Relaxed structures: C2/m NbAs2(20-1) on Pm-3m MgAg(110)

6 cells of NbAs2(20-1) on 9 of MgAg(110), with [1-52] along [1-13]; the film is strained by −0.3% and −1.6% in the plane and +0.6% along its normal. The learned potential PET-MAD placed the film on the substrate, for up to three pairs of terminations. DFT then relaxed up to 6 Å on each side of the interface, with the rest of the substrate held and the rest of the film rigid, and the same atoms of each slab alone.

The interface (45 Ag, 72 As, 45 Mg and 36 Nb atoms), relaxed in r2SCAN+rVV10:
198
Lattice="9.8574 4.6468 0 -9.8574 9.2937 0 0 0 38.4" pbc="T T F"
Mg 0.001 0.001 7.451
Mg -3.285 4.648 7.451
Mg 0.001 4.648 7.451
Mg 3.287 4.648 7.451
Mg 6.573 4.648 7.451
Mg -6.571 9.295 7.451
Mg -3.285 9.295 7.451
Mg 0.001 9.295 7.451
Mg 3.287 9.295 7.451
Ag -1.642 2.325 7.668
Ag 1.644 2.325 7.668
Ag 4.93 2.325 7.668
Ag -4.927 6.972 7.668
Ag -1.642 6.972 7.668
Ag 1.644 6.972 7.668
Ag 4.93 6.972 7.668
Ag -1.642 11.618 7.668
Ag 1.644 11.618 7.668
Ag -1.643 4.645 9.808
Ag 1.643 4.645 9.808
Ag 4.928 4.645 9.808
Ag 8.214 4.645 9.808
Ag -8.215 9.292 9.808
Ag -4.929 9.292 9.808
Ag -1.643 9.292 9.808
Ag 1.643 9.292 9.808
Ag 4.928 9.292 9.808
Mg 0.001 2.321 9.883
Mg 3.286 2.321 9.883
Mg -6.571 6.968 9.883
Mg -3.285 6.968 9.883
Mg 0.001 6.968 9.883
Mg 3.286 6.968 9.883
Mg 6.572 6.968 9.883
Mg -3.285 11.615 9.883
Mg 0.001 11.615 9.883
Mg 0 0 12.147
Ag -1.643 2.323 12.147
Ag 1.643 2.323 12.147
Ag 4.929 2.323 12.147
Mg -3.286 4.647 12.147
Mg 0 4.647 12.147
Mg 3.286 4.647 12.147
Mg 6.572 4.647 12.147
Ag -4.929 6.97 12.147
Ag -1.643 6.97 12.147
Ag 1.643 6.97 12.147
Ag 4.929 6.97 12.147
Mg -6.572 9.294 12.147
Mg -3.286 9.294 12.147
Mg 0 9.294 12.147
Mg 3.286 9.294 12.147
Ag -1.643 11.617 12.147
Ag 1.643 11.617 12.147
Mg 0.058 2.356 14.399
Mg -6.632 6.967 14.411
Mg -3.319 6.966 14.395
Mg 0.021 6.969 14.396
Mg 3.261 6.978 14.393
Mg 6.576 6.993 14.368
Mg 3.357 2.343 14.456
Ag 4.987 4.689 14.549
Ag 8.268 4.711 14.525
Ag -8.211 9.31 14.54
Ag -4.985 9.253 14.514
Ag -1.688 9.259 14.504
Ag 1.623 9.322 14.525
Mg -3.272 11.622 14.513
Mg -0.057 11.623 14.463
Ag -1.657 4.645 14.565
Ag 1.672 4.642 14.572
Ag -4.931 4.671 14.554
Ag -1.615 2.416 16.529
Ag 1.751 2.418 16.645
Ag -5.015 6.887 16.601
Ag -1.636 6.951 16.56
Ag 4.914 6.999 16.55
Ag 1.639 6.977 16.687
Ag 1.542 11.594 16.682
Ag 4.983 2.38 16.826
Mg -3.438 9.198 16.84
Mg -0.106 9.286 16.814
Ag -1.658 11.607 16.849
Mg 0.077 0.105 16.926
Mg 0.055 4.705 16.916
Mg 3.43 4.691 16.899
Mg 6.749 4.727 16.903
Mg -6.633 9.231 16.917
Mg 3.223 9.273 16.86
Mg -3.301 4.673 16.968
As 2.046 5.393 19.049
As -1.213 6.093 19.041
As 4.569 7.951 18.993
As 1.298 8.662 18.983
As -2.01 9.454 19.001
As -5.321 10.21 19.033
As 1.209 1.674 19.06
As -2.071 2.512 19.051
As 5.36 4.618 19.099
As -4.409 6.892 19.125
As -7.698 7.712 19.111
As -1.176 13.129 19.092
Nb 3.302 3.17 19.832
Nb 0.069 10.923 19.822
Nb -3.243 11.706 19.832
Nb 0.02 3.929 19.918
Nb 3.351 10.14 19.888
Nb -3.243 4.705 19.987
Nb -0.643 1.192 20.946
Nb 5.92 6.613 20.94
Nb 2.649 7.38 20.915
Nb -0.613 8.167 20.898
Nb -3.886 8.967 20.921
Nb -7.192 9.73 20.939
As 3.813 5.121 21.544
As 0.558 12.879 21.544
As 7.099 4.356 21.552
As 0.542 5.912 21.563
As -2.718 6.717 21.579
As -5.991 7.478 21.552
As 1.486 2.716 21.793
As -1.809 3.471 21.825
As 4.743 8.898 21.812
As 1.484 9.69 21.77
As -1.778 10.483 21.762
As -5.081 11.259 21.771
As -0.557 1.465 23.672
As 6.011 6.889 23.671
As 2.725 7.665 23.663
As -0.554 8.447 23.656
As -3.839 9.223 23.661
As -7.128 9.987 23.669
As 6.954 3.712 23.888
As 3.668 4.487 23.888
As 0.382 5.261 23.888
As -2.904 6.035 23.888
As -6.189 6.81 23.888
As 0.382 12.231 23.888
Nb 1.56 2.982 24.496
Nb -1.726 3.756 24.496
Nb 4.846 9.177 24.496
Nb 1.56 9.952 24.496
Nb -1.726 10.726 24.496
Nb -5.012 11.501 24.496
Nb 7.45 5.687 25.609
Nb 4.164 6.461 25.609
Nb 0.878 7.236 25.609
Nb -2.408 8.01 25.609
Nb -5.693 8.785 25.609
Nb -8.979 9.559 25.609
As 5.342 4.181 26.217
As 2.056 4.956 26.217
As -1.23 5.73 26.217
As -4.516 6.505 26.217
As 2.056 11.926 26.217
As -1.23 12.701 26.217
As 2.994 1.777 26.437
As -0.292 2.552 26.437
As 6.28 7.973 26.437
As 2.994 8.748 26.437
As -0.292 9.522 26.437
As -3.578 10.297 26.437
As 0.952 0.499 28.32
As 7.523 5.921 28.32
As 4.237 6.695 28.32
As 0.952 7.47 28.32
As -2.334 8.244 28.32
As -5.62 9.019 28.32
As 5.174 3.549 28.555
As 1.889 4.323 28.555
As -1.397 5.098 28.555
As -4.683 5.872 28.555
As 1.889 11.293 28.555
As -1.397 12.068 28.555
Nb 3.071 2.039 29.142
Nb -0.215 2.814 29.142
Nb -3.501 3.589 29.142
Nb 3.071 9.01 29.142
Nb -0.215 9.784 29.142
Nb -3.501 10.559 29.142
Nb 8.96 4.722 30.244
Nb 5.674 5.497 30.244
Nb 2.388 6.271 30.244
Nb -0.898 7.045 30.244
Nb -4.184 7.82 30.244
Nb -7.469 8.594 30.244
As 6.877 3.255 30.867
As 3.591 4.029 30.867
As 0.305 4.803 30.867
As -2.98 5.578 30.867
As -6.266 6.352 30.867
As 0.305 11.774 30.867
As 1.202 1.53 31.052
As -2.083 2.305 31.052
As 4.488 7.726 31.052
As 1.202 8.501 31.052
As -2.083 9.275 31.052
As -5.369 10.05 31.052

The strained slab of C2/m NbAs2(20-1) alone (72 As and 36 Nb atoms), relaxed in r2SCAN+rVV10:
108
Lattice="9.8574 4.6468 0 -9.8574 9.2937 0 0 0 25.6" pbc="T T F"
As 1.222 1.662 6.775
As -2.064 2.436 6.775
As 4.508 7.857 6.775
As 1.222 8.632 6.775
As -2.064 9.406 6.775
As -5.35 10.181 6.775
As 5.419 4.615 6.924
As 2.133 5.39 6.924
As -1.153 6.164 6.924
As -4.439 6.939 6.924
As -7.724 7.713 6.924
As -1.153 13.135 6.924
Nb 3.326 3.143 7.597
Nb 0.04 3.917 7.597
Nb -3.246 4.692 7.597
Nb 3.326 10.113 7.597
Nb 0.04 10.887 7.597
Nb -3.246 11.662 7.597
Nb -0.629 1.216 8.708
Nb 5.942 6.638 8.708
Nb 2.657 7.412 8.708
Nb -0.629 8.187 8.708
Nb -3.915 8.961 8.708
Nb -7.201 9.736 8.708
As 7.115 4.349 9.247
As 3.829 5.124 9.247
As 0.543 5.898 9.247
As -2.743 6.673 9.247
As -6.028 7.447 9.247
As 0.543 12.869 9.247
As 1.482 2.728 9.515
As -1.804 3.503 9.515
As 4.767 8.924 9.515
As 1.482 9.699 9.515
As -1.804 10.473 9.515
As -5.09 11.248 9.515
As -0.56 1.47 11.42
As 6.012 6.892 11.42
As 2.726 7.666 11.42
As -0.56 8.441 11.42
As -3.846 9.215 11.42
As -7.131 9.99 11.42
As 6.952 3.717 11.639
As 3.666 4.491 11.639
As 0.38 5.266 11.639
As -2.906 6.04 11.639
As -6.192 6.815 11.639
As 0.38 12.236 11.639
Nb 1.557 2.987 12.247
Nb -1.728 3.761 12.247
Nb 4.843 9.182 12.247
Nb 1.557 9.957 12.247
Nb -1.728 10.731 12.247
Nb -5.014 11.506 12.247
Nb 7.448 5.692 13.36
Nb 4.162 6.466 13.36
Nb 0.876 7.241 13.36
Nb -2.41 8.015 13.36
Nb -5.696 8.79 13.36
Nb -8.982 9.564 13.36
As 5.339 4.186 13.968
As 2.054 4.961 13.968
As -1.232 5.735 13.968
As -4.518 6.51 13.968
As 2.054 11.931 13.968
As -1.232 12.706 13.968
As 2.991 1.782 14.188
As -0.294 2.557 14.188
As 6.277 7.978 14.188
As 2.992 8.752 14.188
As -0.294 9.527 14.188
As -3.58 10.302 14.188
As 0.949 0.504 16.07
As 7.521 5.926 16.07
As 4.235 6.7 16.07
As 0.949 7.475 16.07
As -2.337 8.249 16.07
As -5.622 9.024 16.07
As 5.172 3.554 16.306
As 1.886 4.328 16.306
As -1.399 5.103 16.306
As -4.685 5.877 16.306
As 1.886 11.298 16.306
As -1.399 12.073 16.306
Nb 3.069 2.044 16.893
Nb -0.217 2.819 16.893
Nb -3.503 3.593 16.893
Nb 3.069 9.015 16.893
Nb -0.217 9.789 16.893
Nb -3.503 10.563 16.893
Nb 8.957 4.727 17.995
Nb 5.672 5.501 17.995
Nb 2.386 6.276 17.995
Nb -0.9 7.05 17.995
Nb -4.186 7.825 17.995
Nb -7.472 8.599 17.995
As 6.875 3.259 18.618
As 3.589 4.034 18.618
As 0.303 4.808 18.618
As -2.983 5.583 18.618
As -6.269 6.357 18.618
As 0.303 11.779 18.618
As 1.2 1.535 18.803
As -2.086 2.31 18.803
As 4.486 7.731 18.803
As 1.2 8.505 18.803
As -2.086 9.28 18.803
As -5.372 10.054 18.803
